Relaxed point defects in O3La3Se2Cu (P4/nmm)

Each is one defect in a periodic cell, named by the atoms that it adds and removes. Nearby atoms may have rearranged, and its site needn't be the most stable one. Unless it was free, the lattice is the bulk crystal's, which may come from another functional.

One interstitial Se atom (Cu10La30O30Se21, charge -2), loosely relaxed in r2SCAN:
91
Lattice="8.072 -4.036 0 4.036 8.072 0 0 0 21.6213" pbc="T T T"
La 0.997 0.944 1.148
La 5.121 0.918 1.13
La 9.053 0.973 1.156
La 5.026 4.991 1.153
La 9.089 4.965 1.203
Se 6.873 -1.028 3.19
Se 3.126 1.027 3.182
Se 7.207 2.579 3.153
Se 11.281 3.476 3.221
Se 2.893 4.108 3.22
Se 6.968 5.975 3.154
La 5.114 1.029 5.24
La 0.986 1.069 5.224
La 9.058 1.075 5.225
La 5.011 5.11 5.219
La 9.092 5.064 5.176
O 7.046 -2.986 6.53
O 5.054 -0.994 6.472
O 9.069 -0.969 6.49
O 3.038 1.046 6.529
O 5.048 3.075 6.472
O 9.076 3.083 6.492
O 3.003 5.106 6.543
O 7.07 5.074 6.503
O 5.041 7.115 6.488
O 7.08 1.044 6.573
La 3.031 -0.973 7.672
La 7.062 -0.987 7.718
La 3.025 3.059 7.679
La 7.061 3.09 7.705
La 11.09 3.071 7.706
Se 1.006 1.026 9.432
Se 5.047 1.022 9.428
Se 9.081 1.03 9.439
Se 5.044 5.059 9.442
Se 9.077 5.071 9.431
Cu 7.048 -3.039 10.889
Cu 5.029 -0.989 10.891
Cu 9.096 -1.016 10.889
Cu 3.029 1.02 10.876
Cu 7.077 1.027 10.888
Cu 5.033 3.018 10.884
Cu 9.083 3.053 10.887
Cu 7.076 5.035 10.888
Cu 3.012 5.062 10.888
Cu 5.06 7.082 10.886
Se 3.025 -0.998 12.363
Se 7.062 -1.002 12.352
Se 3.03 3.039 12.364
Se 7.059 3.036 12.365
Se 11.104 3.036 12.365
La 1.011 1.02 14
La 5.043 1.019 14
La 9.083 1.018 13.998
La 5.045 5.055 13.999
La 9.081 5.055 13.998
O 7.063 -3.017 15.229
O 5.044 -1 15.224
O 9.082 -0.999 15.226
O 3.027 1.018 15.232
O 7.063 1.018 15.226
O 5.045 3.036 15.226
O 9.082 3.036 15.222
O 3.029 5.055 15.229
O 7.063 5.055 15.229
O 5.046 7.072 15.227
La 3.028 -0.999 16.47
La 7.062 -0.996 16.463
La 3.028 3.039 16.471
La 7.064 3.037 16.464
La 11.098 3.039 16.466
Se 1.006 0.993 18.323
Se 5.046 0.995 18.317
Se 9.095 0.988 18.312
Se 5.05 5.023 18.324
Se 9.08 5.031 18.31
La 3.041 -1.078 20.329
La 7.073 -1.091 20.301
La 3.03 2.962 20.336
La 7.071 2.99 20.304
La 11.093 2.967 20.305
O 7.089 0.945 21.426
O 7.054 -3.088 21.482
O 5.062 -1.096 21.512
O 9.08 -1.076 21.526
O 3.043 0.94 21.467
O 5.051 2.972 21.518
O 9.085 2.984 21.509
O 3.006 5.006 21.476
O 7.077 4.974 21.489
O 5.044 7.008 21.504

One interstitial Se atom (Cu10La30O30Se21, charge -1, atomic moments summing to 0.7 μB), loosely relaxed in r2SCAN:
91
Lattice="8.072 -4.036 0 4.036 8.072 0 0 0 21.6213" pbc="T T T"
La 0.95 0.922 1.122
La 5.116 0.914 1.123
La 9.066 0.957 1.188
La 9.092 4.949 1.193
La 5.054 4.968 1.162
Se 7.043 -1.015 3.2
Se 3.033 1.045 3.189
Se 7.071 2.73 3.162
Se 11.134 3.319 3.227
Se 3.025 3.893 3.238
Se 7.06 6.224 3.151
La 9.07 1.08 5.203
La 5.04 5.101 5.221
La 9.097 5.07 5.192
La 0.945 1.065 5.262
La 5.112 1.052 5.263
O 7.032 -2.984 6.536
O 5.058 -0.974 6.458
O 9.065 -0.955 6.471
O 3.03 1.054 6.508
O 7.092 1.054 6.539
O 5.056 3.077 6.475
O 9.079 3.075 6.467
O 3.011 5.101 6.503
O 7.08 5.082 6.484
O 5.038 7.109 6.479
La 3.035 -0.966 7.683
La 7.061 -0.968 7.731
La 3.022 3.071 7.686
La 7.075 3.091 7.714
La 11.084 3.057 7.717
Se 1.009 1.031 9.4
Se 5.049 1.035 9.4
Se 9.081 1.038 9.416
Se 5.043 5.07 9.411
Se 9.078 5.08 9.411
Cu 7.054 -3.032 10.867
Cu 5.033 -0.97 10.868
Cu 9.096 -1.009 10.867
Cu 3.03 1.021 10.859
Cu 7.075 1.029 10.871
Cu 5.036 3.042 10.86
Cu 9.08 3.06 10.875
Cu 7.07 5.042 10.871
Cu 3.012 5.062 10.875
Cu 5.061 7.088 10.865
Se 3.026 -0.995 12.342
Se 7.064 -0.997 12.333
Se 3.031 3.037 12.344
Se 7.058 3.038 12.346
Se 11.103 3.04 12.342
La 1.01 1.023 13.999
La 5.043 1.022 14
La 9.082 1.021 13.999
La 5.044 5.057 14
La 9.08 5.058 13.997
O 7.062 -3.014 15.232
O 5.043 -0.997 15.229
O 9.081 -0.997 15.231
O 3.027 1.021 15.238
O 7.063 1.021 15.233
O 5.044 3.039 15.232
O 9.081 3.039 15.229
O 3.027 5.057 15.236
O 7.062 5.057 15.234
O 5.045 7.076 15.229
La 3.026 -0.995 16.47
La 7.062 -0.995 16.463
La 3.026 3.041 16.473
La 7.062 3.041 16.465
La 11.1 3.043 16.464
Se 9.087 0.983 18.343
Se 9.082 5.016 18.339
Se 1.009 0.991 18.354
Se 5.048 0.981 18.355
Se 5.046 5.024 18.355
La 3.041 -1.086 20.324
La 7.071 -1.091 20.292
La 3.025 2.948 20.337
La 11.085 2.933 20.303
La 7.078 2.969 20.302
O 7.036 -3.105 21.479
O 5.065 -1.095 21.533
O 3.033 0.929 21.5
O 7.097 0.936 21.469
O 5.056 2.953 21.534
O 9.083 2.954 21.541
O 3.012 4.981 21.523
O 7.084 4.963 21.509
O 5.038 6.983 21.518
O 9.073 -1.078 21.553

One interstitial La atom (Cu10La31O30Se20, charge +3), loosely relaxed in r2SCAN:
91
Lattice="8.072 -4.036 0 4.036 8.072 0 0 0 21.6213" pbc="T T T"
O 7.056 -3.037 -0.001
O 5.037 -1.019 0.001
O 9.075 -1.018 0.001
O 3.019 1 -0.002
O 7.056 0.998 0.001
O 5.037 3.015 0
O 9.075 3.016 0
O 3.021 5.033 -0.001
O 5.039 7.052 0.002
La 1 0.999 1.179
La 5.035 0.997 1.18
La 9.075 0.998 1.181
La 5.037 5.031 1.179
La 9.072 5.033 1.186
Se 3.039 -1.009 3.149
Se 7.063 -1 3.153
Se 3.046 3.038 3.169
Se 7.095 3.04 3.153
Se 11.119 3.052 3.153
La 1.011 1.01 4.869
La 5.101 1.006 4.872
La 9.086 1.06 4.873
La 5.101 5.095 4.874
La 9.108 5.071 4.914
O 9.079 -0.987 6.133
O 3.059 1.002 6.135
O 5.104 3.051 6.133
O 3.053 5.1 6.139
O 7.09 -3.007 6.213
O 5.079 -0.986 6.214
O 7.09 1.033 6.213
O 9.103 3.053 6.209
O 7.091 5.076 6.216
O 5.074 7.089 6.207
La 3.056 3.05 7.119
La 3.055 -0.982 7.344
La 7.094 -0.982 7.344
La 7.091 3.051 7.344
La 11.129 3.056 7.338
Se 9.1 5.065 9.163
Se 1.097 1.021 9.312
Se 9.063 0.974 9.32
Se 5.069 1.094 9.343
Se 5.005 5.081 9.299
Cu 10.85 2.063 10.447
Cu 8.074 -1.271 10.49
Cu 3.254 0.045 10.498
La 3.031 3.076 10.452
Cu 6.047 3.289 10.485
Cu 5.463 -1.14 10.693
Cu 8.638 3.261 10.723
Cu 7.233 5.499 10.667
Cu 10.866 4.644 10.776
Cu 7.089 1.017 10.91
Cu 5.048 7.086 10.897
Se 2.977 -1.08 12.505
Se 7.002 -0.986 12.508
Se 7.098 2.955 12.516
Se 11.145 3.051 12.509
Se 3.002 2.987 13.022
La 9.059 5.012 14.238
La 0.989 0.975 14.281
La 5.024 0.975 14.276
La 9.06 0.976 14.283
La 5.027 5.009 14.28
O 7.031 -3.061 15.417
O 5.024 -1.053 15.413
O 7.041 0.975 15.44
O 9.06 3.005 15.416
O 7.053 5.012 15.418
O 5.025 7.028 15.435
O 9.027 -1.043 15.477
O 3.009 0.943 15.479
O 5.057 2.995 15.473
O 3.005 5.043 15.478
La 3.01 -1.055 16.702
La 7.03 -1.049 16.703
La 3.005 2.991 16.687
La 7.051 2.996 16.703
La 11.074 3.005 16.701
Se 0.986 0.983 18.526
Se 5.028 0.979 18.528
Se 9.068 0.986 18.527
Se 5.03 5.016 18.525
Se 9.06 5.02 18.524
La 3.02 -1.019 20.393
La 7.056 -1.018 20.393
La 3.019 3.017 20.389
La 7.057 3.015 20.394
La 11.095 3.018 20.394
O 7.056 5.034 21.618

One interstitial La atom (Cu10La31O30Se20, charge +1), loosely relaxed in r2SCAN:
91
Lattice="8.072 -4.036 0 4.036 8.072 0 0 0 21.6213" pbc="T T T"
O 7.061 -3.037 0.008
O 5.043 -1.022 0.009
O 9.08 -1.022 0.009
O 3.023 0.997 0.004
O 7.06 0.995 0.013
O 5.041 3.012 0.011
O 9.081 3.014 0.011
O 3.028 5.03 0.007
O 7.062 5.03 0.007
O 5.045 7.049 0.013
La 1.007 0.994 1.191
La 5.038 0.992 1.191
La 9.082 0.994 1.188
La 5.045 5.028 1.195
La 9.078 5.032 1.199
Se 3.033 -0.987 3.118
Se 7.064 -0.977 3.124
Se 3.042 3.064 3.128
Se 7.097 3.063 3.124
Se 11.118 3.068 3.123
La 1.005 1.043 4.915
La 5.081 1.043 4.912
La 9.091 1.106 4.913
La 5.101 5.139 4.927
La 9.099 5.111 4.967
O 9.089 -0.948 6.123
O 3.045 1.041 6.143
O 5.082 3.09 6.131
O 3.054 5.142 6.146
O 7.088 -2.973 6.213
O 5.053 -0.946 6.218
O 7.082 1.074 6.185
O 9.111 3.09 6.213
O 7.085 5.118 6.231
O 5.075 7.128 6.226
La 3.047 3.088 7.183
La 3.046 -0.934 7.415
La 7.085 -0.935 7.357
La 7.088 3.081 7.373
La 11.132 3.089 7.4
Se 9.156 5.078 9.194
Se 9.049 0.959 9.297
Se 4.967 1.221 9.3
Se 5.012 5.129 9.304
Se 1.139 1.049 9.366
Cu 8.009 -1.142 10.328
Cu 10.817 2.174 10.397
Cu 6.092 3.306 10.371
Cu 5.57 -1.03 10.514
Cu 3.282 0.049 10.548
La 3.013 3.18 10.453
Cu 8.512 3.191 10.586
Cu 7.326 5.522 10.651
Cu 6.865 -3.371 10.87
Cu 7.007 1.043 10.863
Cu 5.048 7.092 10.904
Se 2.957 -1.13 12.544
Se 7.031 -1.109 12.529
Se 7.047 2.908 12.545
Se 11.148 2.979 12.553
Se 3.008 2.922 13.088
La 0.977 0.917 14.243
La 5.044 0.911 14.23
La 9.044 0.919 14.236
La 5.034 4.957 14.247
La 9.062 4.956 14.192
O 7.028 -3.119 15.431
O 5.027 -1.108 15.417
O 9.06 2.949 15.415
O 7.058 4.963 15.426
O 5.025 6.975 15.449
O 9.023 -1.098 15.488
O 3.015 0.884 15.48
O 7.044 0.921 15.456
O 5.066 2.941 15.484
O 3.001 4.992 15.479
La 3.009 2.933 16.638
La 3.013 -1.106 16.667
La 7.027 -1.105 16.671
La 7.059 2.945 16.67
La 11.072 2.946 16.667
Se 0.997 0.961 18.554
Se 5.035 0.955 18.557
Se 9.073 0.968 18.555
Se 5.041 5 18.551
Se 9.07 4.997 18.551
La 3.026 -1.022 20.399
La 7.062 -1.017 20.397
La 3.025 3.015 20.391
La 7.06 3.012 20.402
La 11.101 3.016 20.403

One interstitial La atom (Cu10La31O30Se20, charge +2, atomic moments summing to 0.5 μB), loosely relaxed in r2SCAN:
91
Lattice="8.072 -4.036 0 4.036 8.072 0 0 0 21.6213" pbc="T T T"
O 7.059 -3.038 0.001
O 5.041 -1.023 0.004
O 9.079 -1.023 0.004
O 3.023 0.996 0
O 7.058 0.994 0.007
O 5.041 3.012 0.006
O 9.078 3.013 0.006
O 3.025 5.03 0.002
O 7.06 5.029 0.001
O 5.041 7.049 0.003
La 1.005 0.993 1.185
La 5.037 0.991 1.187
La 9.079 0.993 1.185
La 5.041 5.03 1.186
La 9.076 5.03 1.194
Se 3.033 -0.986 3.138
Se 7.062 -0.981 3.14
Se 7.087 3.058 3.141
Se 11.113 3.065 3.134
Se 3.036 3.056 3.158
La 0.999 1.038 4.904
La 5.081 1.036 4.903
La 9.081 1.098 4.905
La 5.094 5.128 4.908
La 9.097 5.104 4.95
O 9.078 -0.956 6.137
O 5.083 3.082 6.141
O 7.083 -2.979 6.222
O 5.056 -0.954 6.224
O 3.043 1.036 6.15
O 7.078 1.066 6.206
O 9.102 3.084 6.219
O 3.047 5.131 6.152
O 7.081 5.108 6.229
O 5.066 7.119 6.222
La 3.044 3.082 7.167
La 3.04 -0.948 7.386
La 7.079 -0.946 7.358
La 7.083 3.078 7.367
La 11.125 3.084 7.376
Se 9.132 5.08 9.182
Se 1.119 1.031 9.337
Se 9.053 0.955 9.298
Se 5.031 1.162 9.327
Se 5.015 5.103 9.297
Cu 8.043 -1.196 10.387
Cu 10.815 2.106 10.422
La 3.031 3.122 10.444
Cu 6.088 3.293 10.421
Cu 3.256 0.055 10.52
Cu 5.531 -1.047 10.593
Cu 8.579 3.226 10.65
Cu 7.294 5.517 10.657
Cu 6.825 -3.382 10.845
Cu 7.085 1.025 10.904
Cu 5.037 7.083 10.897
Se 2.971 -1.104 12.517
Se 7.027 -1.059 12.508
Se 7.077 2.933 12.525
Se 11.152 3.006 12.519
Se 3.008 2.944 13.065
La 9.064 4.975 14.207
La 0.989 0.936 14.258
La 5.038 0.932 14.251
La 9.054 0.937 14.255
La 5.034 4.974 14.26
O 7.033 -3.099 15.414
O 5.03 -1.091 15.408
O 7.046 0.937 15.441
O 9.063 2.967 15.406
O 7.06 4.976 15.415
O 5.028 6.991 15.435
O 9.029 -1.081 15.478
O 3.016 0.902 15.476
O 5.066 2.958 15.474
O 3.006 5.008 15.472
La 3.015 -1.093 16.676
La 7.032 -1.088 16.68
La 3.011 2.952 16.657
La 7.06 2.958 16.679
La 11.075 2.965 16.675
Se 0.997 0.964 18.537
Se 5.029 0.959 18.543
Se 9.072 0.97 18.538
Se 5.038 5.003 18.537
Se 9.068 5.003 18.538
La 3.024 -1.022 20.399
La 7.061 -1.019 20.396
La 3.025 3.014 20.391
La 7.061 3.009 20.397
La 11.095 3.014 20.398

One interstitial Cu atom (Cu11La30O30Se20, charge +1), loosely relaxed in r2SCAN:
91
Lattice="8.072 -4.036 0 4.036 8.072 0 0 0 21.6213" pbc="T T T"
O 3.011 1.009 0.008
La 0.879 1.008 1.097
La 5.146 1.007 1.092
La 9.054 1.022 1.16
La 5.029 5.047 1.151
La 9.073 5.033 1.165
Se 3.019 -1.205 3.177
Se 7.055 -1.006 3.19
Cu 3.013 1.014 3.181
Se 7.039 3.038 3.185
Se 11.094 3.009 3.179
Se 3.003 3.232 3.178
La 9.06 1.024 5.202
La 5.033 5.048 5.208
La 9.073 5.029 5.199
La 0.88 1.01 5.264
La 5.143 1.005 5.265
O 5.057 -1.009 6.43
O 9.042 -1.01 6.429
O 3.012 1.009 6.363
O 5.054 3.031 6.432
O 9.068 3.027 6.425
O 3.003 5.031 6.42
O 7.061 5.059 6.423
O 5.009 7.061 6.435
O 7.017 -3.037 6.495
O 7.08 1.019 6.492
La 3.017 -0.993 7.661
La 7.051 -1.006 7.746
La 3.011 3.012 7.661
La 11.067 2.99 7.718
La 7.069 3.06 7.716
Se 1.002 1.007 9.333
Se 5.032 1.01 9.343
Se 9.078 1.01 9.354
Se 5.041 5.043 9.352
Se 9.07 5.048 9.356
Cu 7.052 -3.044 10.825
Cu 5.03 -0.992 10.83
Cu 9.101 -1.026 10.822
Cu 3.012 1.007 10.828
Cu 7.07 1.023 10.83
Cu 5.029 3.014 10.823
Cu 9.076 3.029 10.84
Cu 7.066 5.032 10.835
Cu 3.015 5.061 10.828
Cu 5.063 7.075 10.82
Se 3.024 -1.01 12.299
Se 7.065 -1.011 12.28
Se 3.024 3.03 12.297
Se 7.051 3.022 12.302
Se 11.102 3.031 12.297
La 1.008 1.009 13.986
La 5.032 1.009 13.988
La 9.077 1.008 13.984
La 5.036 5.047 13.987
La 9.073 5.048 13.985
O 7.058 -3.024 15.227
O 5.038 -1.008 15.228
O 9.073 -1.008 15.226
O 3.019 1.01 15.244
O 7.055 1.007 15.226
O 5.036 3.027 15.229
O 9.073 3.028 15.22
O 3.02 5.047 15.233
O 7.054 5.045 15.232
O 5.039 7.065 15.23
La 3.022 -1.011 16.462
La 7.056 -1.008 16.452
La 3.017 3.032 16.462
La 7.058 3.026 16.451
La 11.09 3.03 16.451
Se 1 1.005 18.42
Se 5.024 1.007 18.418
Se 9.07 1.013 18.399
Se 5.037 5.044 18.413
Se 9.07 5.047 18.403
La 3.012 -0.988 20.345
La 7.05 -1.011 20.27
La 3.004 3.009 20.346
La 11.061 2.987 20.293
La 7.065 3.064 20.291
O 7.014 -3.04 21.5
O 7.08 1.02 21.494
O 5.054 -1.009 21.557
O 9.04 -1.013 21.563
O 5.051 3.032 21.552
O 9.063 3.028 21.566
O 2.997 5.029 21.574
O 7.06 5.061 21.571
O 5.005 7.059 21.551

O in place of one La atom (Cu10La29O31Se20, charge -3), relaxed in r2SCAN:
90
Lattice="8.072 -4.036 0 4.036 8.072 0 0 0 21.6213" pbc="T T T"
O 5.119 -0.831 0.025
O 7.044 1.22 0.005
O 5.107 3.293 0.043
O 7.183 5.213 0.049
O 3.075 5.233 0.099
La 9.098 1.105 1.212
La 5.018 1.236 1.201
La 9.274 5.174 1.168
La 5.117 5.381 1.267
Se 3.576 -1.031 3.247
Se 6.807 -0.874 3.288
Se 10.781 3.018 3.325
Se 3.003 3.105 3.33
Se 6.951 3.12 3.305
O 5.758 6.815 3.433
La 0.964 0.892 4.905
La 5.045 1.036 5.136
La 9.034 1.003 5.105
La 4.974 5.038 5.071
La 9.053 4.992 5.131
O 7.064 -3.068 6.323
O 9.031 -1.059 6.285
O 2.959 0.958 6.282
O 5 7.054 6.348
O 5.026 -1.024 6.426
O 7.041 1.008 6.425
O 5.002 3.013 6.435
O 9.034 3.007 6.442
O 2.965 5.033 6.402
O 7.012 5.043 6.383
La 7.055 -1.055 7.542
La 2.945 2.98 7.515
La 2.983 -1.016 7.556
La 7.016 3.032 7.619
La 11.081 3.012 7.578
Se 0.978 0.993 9.308
Se 4.998 0.996 9.322
Se 9.044 0.968 9.314
Se 5.009 5.038 9.342
Se 9.061 5.035 9.328
Cu 7.041 -3.053 10.802
Cu 5.026 -0.994 10.796
Cu 9.091 -1.033 10.799
Cu 2.979 0.982 10.803
Cu 7.037 0.952 10.794
Cu 5.022 3.006 10.796
Cu 9.064 3 10.778
Cu 2.968 4.987 10.796
Cu 7.049 5.011 10.799
Cu 5.056 7.074 10.798
Se 3.016 -1.042 12.286
Se 7.052 -1.047 12.278
Se 3.013 2.988 12.292
Se 7.049 2.986 12.269
Se 11.087 2.989 12.265
La 1 0.972 13.996
La 5.033 0.975 13.995
La 9.072 0.971 13.99
La 5.034 5.008 13.991
La 9.068 5.008 13.987
O 7.05 -3.062 15.2
O 5.033 -1.045 15.195
O 9.071 -1.043 15.198
O 3.018 0.973 15.208
O 7.054 0.972 15.199
O 5.033 2.993 15.198
O 9.071 2.993 15.19
O 3.018 5.01 15.205
O 7.051 5.01 15.2
O 5.034 7.026 15.198
La 3.017 -1.052 16.483
La 7.049 -1.046 16.476
La 3.016 2.988 16.485
La 7.054 2.988 16.482
La 11.083 2.99 16.475
Se 1.015 1.017 18.249
Se 5.076 1.016 18.262
Se 9.089 1.041 18.259
Se 5.043 5.03 18.279
Se 9.05 5.048 18.27
La 3.093 -0.787 20.418
La 7.126 -0.846 20.394
La 3.048 3.224 20.449
La 11.201 3.192 20.391
La 7.095 3.239 20.46
O 6.959 -2.886 21.358
O 9.102 -0.643 21.423
O 3.261 1.21 21.414
O 5.125 7.064 21.419
O 9.116 3.125 21.603

O in place of one Cu atom (Cu9La30O31Se20, charge +1), loosely relaxed in r2SCAN:
90
Lattice="8.072 -4.036 0 4.036 8.072 0 0 0 21.6213" pbc="T T T"
La 1.004 1.057 1.216
La 5.043 1.058 1.21
La 9.077 1.056 1.207
La 5.04 5.088 1.21
La 9.077 5.088 1.207
Se 3.028 -0.951 3.181
Se 7.057 -0.953 3.167
Se 3.03 3.085 3.171
Se 7.07 3.079 3.167
Se 11.106 3.085 3.17
La 9.102 1.066 5.031
La 9.076 5.111 5.044
La 1.02 1.071 5.05
La 5.042 1.063 5.051
La 5.05 5.11 5.053
O 7.057 -2.965 6.281
O 5.041 -0.951 6.317
O 9.095 -0.947 6.292
O 3.031 1.064 6.326
O 7.082 1.062 6.27
O 5.048 3.084 6.287
O 9.087 3.086 6.286
O 3.038 5.105 6.316
O 7.062 5.112 6.311
O 5.051 7.127 6.318
La 3.028 -0.944 7.531
La 7.074 -0.946 7.502
La 3.037 3.082 7.518
La 7.066 3.072 7.49
La 11.1 3.1 7.505
Se 0.946 1.127 9.25
Se 9.124 1.036 9.311
Se 5.13 1.09 9.253
Se 9.049 5.04 9.33
Se 5.04 5.06 9.342
Cu 4.929 7.239 10.647
Cu 7.051 -3.039 10.712
Cu 5.185 -0.871 10.659
Cu 7.119 0.914 10.705
Cu 7.047 4.643 10.698
Cu 9.098 -1.032 10.838
Cu 4.988 2.936 10.842
Cu 9.102 2.976 10.84
Cu 3.027 5.013 10.77
Se 3.04 -1.163 11.639
Se 7.037 -1.054 12.237
Se 3.015 3.032 12.247
Se 11.142 3.033 12.23
Se 7.054 2.877 12.281
O 3.03 -0.584 13.351
La 1.088 0.949 14.073
La 4.97 0.95 14.075
La 9.092 0.966 14.051
La 5.046 5.045 14.067
La 9.07 5.06 14.068
O 7.062 -3.046 15.234
O 5.037 3.02 15.24
O 9.074 3.017 15.219
O 5.07 -1.043 15.336
O 9.097 -1.033 15.251
O 7.063 0.973 15.251
O 3.03 5.047 15.264
O 7.059 5.014 15.259
O 5.017 7.035 15.336
O 3.032 1.024 15.414
La 3.026 -1.046 16.541
La 7.086 -1.04 16.524
La 7.058 2.982 16.493
La 11.074 3.03 16.524
La 3.034 3.036 16.55
Se 5.053 1.025 18.444
Se 9.08 1.026 18.418
Se 5.043 5.049 18.44
Se 9.075 5.051 18.432
Se 1.007 1.025 18.455
La 3.023 -0.961 20.384
La 7.055 -0.964 20.371
La 3.025 3.072 20.385
La 7.061 3.073 20.364
La 11.096 3.076 20.372
O 7.06 -2.983 21.606
O 5.041 -0.963 21.615
O 9.075 -0.962 21.607
O 3.023 1.055 21.615
O 7.061 1.053 21.604
O 5.045 3.073 21.606
O 9.078 3.072 21.604
O 3.023 5.09 21.604
O 7.058 5.089 21.606
O 5.041 7.109 21.615

O in place of one Cu atom (Cu9La30O31Se20, charge +3), loosely relaxed in r2SCAN:
90
Lattice="8.072 -4.036 0 4.036 8.072 0 0 0 21.6213" pbc="T T T"
O 5.059 3.042 0
O 9.09 3.038 0.004
O 3.036 5.056 0.002
O 7.074 5.059 0.004
La 1.019 1.02 1.216
La 5.057 1.02 1.214
La 9.091 1.016 1.222
La 5.053 5.058 1.222
La 9.097 5.059 1.219
Se 3.033 -0.978 3.184
Se 7.061 -0.975 3.186
Se 3.042 3.066 3.194
Se 7.077 3.07 3.192
Se 11.099 3.069 3.187
La 1.014 1.075 5.012
La 5.026 1.06 5.024
La 9.114 1.094 5.037
La 5.053 5.093 5.036
La 9.076 5.081 5.056
O 7.077 -2.979 6.302
O 5.032 -0.958 6.291
O 9.091 -0.93 6.274
O 3.009 1.056 6.336
O 7.07 1.079 6.27
O 5.046 3.063 6.31
O 3.055 5.114 6.35
O 7.053 5.083 6.346
O 5.053 7.117 6.263
O 9.1 3.08 6.356
La 7.042 -0.935 7.424
La 2.989 -0.959 7.518
La 3.024 3.08 7.467
La 7.071 3.053 7.485
La 11.184 3.105 7.522
O 1.153 -0.354 9.161
Se 5.115 0.954 9.392
Se 9.128 0.97 9.412
Se 0.837 1.445 9.39
Se 9.051 5.053 9.409
Se 5.029 4.771 9.469
Cu 5.022 -0.987 10.829
Cu 7.097 0.982 10.804
Cu 9.097 2.984 10.817
Cu 7.063 4.945 10.828
Cu 7.019 -2.858 10.851
Cu 5.016 2.806 10.897
Cu 3.024 5.048 10.885
Cu 5.142 6.717 10.931
Cu 9.149 -0.884 11.12
Se 3.069 -1.127 12.249
Se 11.158 3.128 12.18
Se 7.029 -0.936 12.344
Se 7.106 2.972 12.268
Se 3.094 3.042 12.376
La 1.061 1.008 14.125
La 5.078 5.035 14.145
La 9.109 5.04 14.147
La 5.07 1.009 14.151
La 9.141 1.009 14.159
O 7.111 -3.024 15.291
O 5.075 -1.017 15.311
O 9.123 -1.013 15.31
O 3.059 0.996 15.323
O 7.102 1.008 15.31
O 5.084 3.018 15.326
O 9.129 3.028 15.319
O 7.099 5.025 15.326
O 3.07 5.056 15.341
O 5.086 7.062 15.292
La 3.061 -1.022 16.591
La 7.102 -1.012 16.582
La 3.066 3.023 16.599
La 7.103 3.015 16.604
La 11.151 3.039 16.596
Se 1.038 1.014 18.426
Se 5.068 1.007 18.423
Se 9.108 1.005 18.426
Se 9.117 5.044 18.421
Se 5.063 5.055 18.429
La 3.04 -0.998 20.395
La 7.07 -0.996 20.392
La 3.042 3.041 20.4
La 7.075 3.044 20.397
La 11.103 3.037 20.401
O 7.076 -3.014 21.614
O 5.056 -0.995 21.616
O 9.092 -0.997 21.613
O 3.038 1.021 21.618
O 7.075 1.023 21.616
O 5.056 7.077 21.614

O in place of one Cu atom (Cu9La30O31Se20, charge -1), loosely relaxed in r2SCAN:
90
Lattice="8.072 -4.036 0 4.036 8.072 0 0 0 21.6213" pbc="T T T"
La 1.001 1.038 1.22
La 5.048 1.037 1.219
La 9.078 1.038 1.211
La 5.042 5.07 1.213
La 9.083 5.068 1.213
Se 7.058 -0.977 3.131
Se 3.031 3.057 3.143
Se 7.066 3.072 3.137
Se 11.109 3.062 3.135
Se 3.022 -0.973 3.155
La 5.043 1.043 5.11
La 1.018 1.059 5.112
La 9.101 1.05 5.09
La 5.05 5.097 5.114
La 9.07 5.096 5.102
O 7.054 -2.979 6.292
O 5.036 -0.969 6.341
O 9.096 -0.96 6.314
O 3.032 1.049 6.348
O 7.081 1.045 6.285
O 5.047 3.068 6.303
O 9.088 3.07 6.305
O 3.037 5.09 6.335
O 7.061 5.099 6.338
O 5.054 7.114 6.336
La 3.025 -0.955 7.616
La 7.071 -0.963 7.576
La 7.066 3.05 7.561
La 3.039 3.066 7.599
La 11.102 3.092 7.576
Se 0.951 1.106 9.221
Se 5.11 1.082 9.219
Se 9.11 1.031 9.272
Se 9.068 5.033 9.297
Se 5.038 5.051 9.298
Cu 4.849 7.191 10.646
Cu 5.2 -0.885 10.657
Cu 7.109 0.941 10.746
Cu 7.056 4.622 10.713
Cu 7.066 -2.983 10.752
Cu 9.096 -1.017 10.803
Cu 5 2.961 10.8
Cu 9.101 2.971 10.807
Cu 3.014 5.05 10.811
Se 3.006 -1.163 11.639
Se 7.043 -1.025 12.3
Se 7.065 2.897 12.343
Se 3.028 3.028 12.267
Se 11.101 3.057 12.292
O 3.043 -0.533 13.371
La 1.094 0.984 13.996
La 4.969 0.976 13.995
La 9.096 0.994 13.983
La 5.047 5.07 13.983
La 9.074 5.087 13.995
O 7.065 -3.019 15.218
O 9.103 -1.003 15.237
O 7.065 1.004 15.24
O 9.078 3.049 15.211
O 5.039 3.052 15.218
O 7.06 5.043 15.222
O 3.036 5.071 15.239
O 5.075 -1.019 15.32
O 5.019 7.061 15.304
O 3.034 1.059 15.404
La 7.056 3.015 16.434
La 3.027 -1.016 16.47
La 7.09 -1.008 16.466
La 3.041 3.071 16.499
La 11.083 3.056 16.462
Se 9.081 1.037 18.445
Se 9.078 5.062 18.45
Se 0.998 1.031 18.47
Se 5.058 1.029 18.474
Se 5.046 5.062 18.458
La 3.026 -0.981 20.376
La 7.057 -0.982 20.367
La 3.029 3.05 20.375
La 7.059 3.058 20.354
La 11.1 3.052 20.366
O 7.061 -3.002 21.599
O 5.043 -0.982 21.614
O 9.078 -0.98 21.605
O 3.025 1.037 21.619
O 7.063 1.039 21.6
O 5.047 3.053 21.609
O 9.079 3.054 21.599
O 3.025 5.069 21.602
O 7.063 5.072 21.605
O 5.044 7.091 21.612
